Relaxed structures: Y2PdGa7

One point defect at a time was put into Y2PdGa7: Ga vacancy (site 5 of 5); Ga interstitial. The perfect cell has 30 atoms. Its lattice was held, and the atoms relaxed.

Y2PdGa7 (P4mm), relaxed in PBEsol:
{"group": "P4mm", "cell": {"a": 4.146, "c": 10.739}, "sites": [["Ga", "1a", 0, 0, 0.4175], ["Ga", "1b", 0.5, 0.5, 0.1334], ["Ga", "1b", 0.5, 0.5, 0.911], ["Ga", "2c", 0, 0.5, 0.2712], ["Ga", "2c", 0, 0.5, 0.7663], ["Pd", "1a", 0, 0, 0.6403], ["Y", "1a", 0, 0, 0.0092], ["Y", "1b", 0.5, 0.5, 0.5141]]}

A neutral Ga vacancy (site 5 of 5) in Y2PdGa7 (P4mm), 30-atom cell, relaxed in PBEsol:
29
Lattice="4.1456 -4.1456 0 -4.1456 -8.2912 0 0 0 -10.7387" pbc="T T T"
Ga -2.053 -6.227 -9.932
Ga 2.053 -2.064 -9.932
Ga 2.073 -6.218 -9.757
Ga 0 -10.364 -8.271
Ga -2.073 -8.291 -8.255
Ga -0.039 -6.222 -8.21
Ga -2.059 -4.178 -8.221
Ga 2.059 -4.113 -8.221
Ga 0.039 -2.069 -8.21
Pd -0.01 -12.415 -6.88
Pd 0.009 -8.313 -6.88
Pd 0 -4.146 -6.852
Y -2.065 -6.185 -5.456
Y 2.065 -2.107 -5.456
Y 2.073 -6.218 -5.424
Ga -4.033 -8.277 -4.445
Ga -0.113 -8.306 -4.445
Ga 0 -4.146 -4.418
Ga 0 -10.364 -2.915
Ga -0.007 -6.265 -2.917
Ga 0.007 -2.026 -2.917
Ga -2.099 -4.301 -2.787
Ga 2.099 -3.99 -2.787
Ga -2.061 -9.727 -1.662
Ga -2.085 -6.855 -1.662
Ga 2.073 -6.218 -1.458
Y 0 -4.146 -0.11
Y 0.071 -8.292 -0.017
Y 4.074 -4.145 -0.017

A neutral Ga vacancy (site 5 of 5) in Y2PdGa7 (P4mm), 30-atom cell, relaxed in r2SCAN:
29
Lattice="4.1748 -4.1748 0 -4.1748 -8.3497 0 0 0 -10.7784" pbc="T T T"
Ga -2.073 -6.266 -9.927
Ga 2.073 -2.084 -9.927
Ga 2.087 -6.262 -9.816
Ga 0 -10.437 -8.283
Ga -2.087 -8.35 -8.28
Ga -2.072 -4.192 -8.253
Ga 2.072 -4.158 -8.253
Ga -0.026 -6.261 -8.247
Ga 0.026 -2.088 -8.247
Pd 0.014 -8.362 -6.919
Pd 0 -4.175 -6.885
Pd 4.16 -4.163 -6.919
Y 2.087 -6.262 -5.454
Y -2.071 -6.242 -5.485
Y 2.071 -2.108 -5.485
Ga -0.084 -8.375 -4.471
Ga -4.091 -8.325 -4.471
Ga 0 -4.175 -4.432
Ga 0 -10.437 -2.93
Ga -0.025 -6.333 -2.935
Ga 0.026 -2.017 -2.935
Ga -2.112 -4.316 -2.823
Ga 2.112 -4.034 -2.823
Ga -2.07 -9.906 -1.623
Ga -2.105 -6.793 -1.623
Ga 2.087 -6.262 -1.49
Y 0 -4.175 -0.093
Y 0.057 -8.35 -0.018
Y 4.118 -4.175 -0.018

A neutral Ga interstitial in Y2PdGa7 (P4mm), 30-atom cell, relaxed in PBEsol:
31
Lattice="4.1456 -4.1456 0 -4.1456 -8.2912 0 0 0 -10.7387" pbc="T T T"
Ga -1.647 -10.057 -9.794
Ga 1.187 -9.539 -9.768
Ga -1.128 -7.224 -9.768
Ga 1.696 -6.715 -9.794
Ga 2.102 -4.239 -8.697
Ga 0.026 -2.163 -8.697
Ga -0.017 -10.607 -7.8
Ga -2.196 -8.428 -7.8
Ga 0.072 -6.155 -7.798
Ga -1.89 -4.193 -7.798
Pd 3.836 -4.575 -6.93
Pd 0.371 -3.894 -6.93
Pd 0.029 -8.381 -6.699
Y -2.044 -6.309 -5.412
Y 2.077 -6.333 -5.376
Y 2.128 -2.137 -5.374
Ga 0.086 -4.179 -4.572
Ga -0.027 -0.146 -4.571
Ga 0.031 -8.38 -4.302
Ga 0.028 -10.653 -2.968
Ga -2.243 -8.383 -2.968
Ga 0.033 -6.108 -2.968
Ga -1.843 -4.232 -2.968
Ga 2.102 -4.236 -2.917
Ga 0.029 -2.163 -2.917
Ga 2.145 -6.265 -1.42
Ga 2.061 -2.204 -1.424
Y 0.03 -8.381 -1.26
Ga -2.042 -6.307 -1.324
Y -4.077 -8.342 -0.177
Y -0.007 -4.272 -0.179
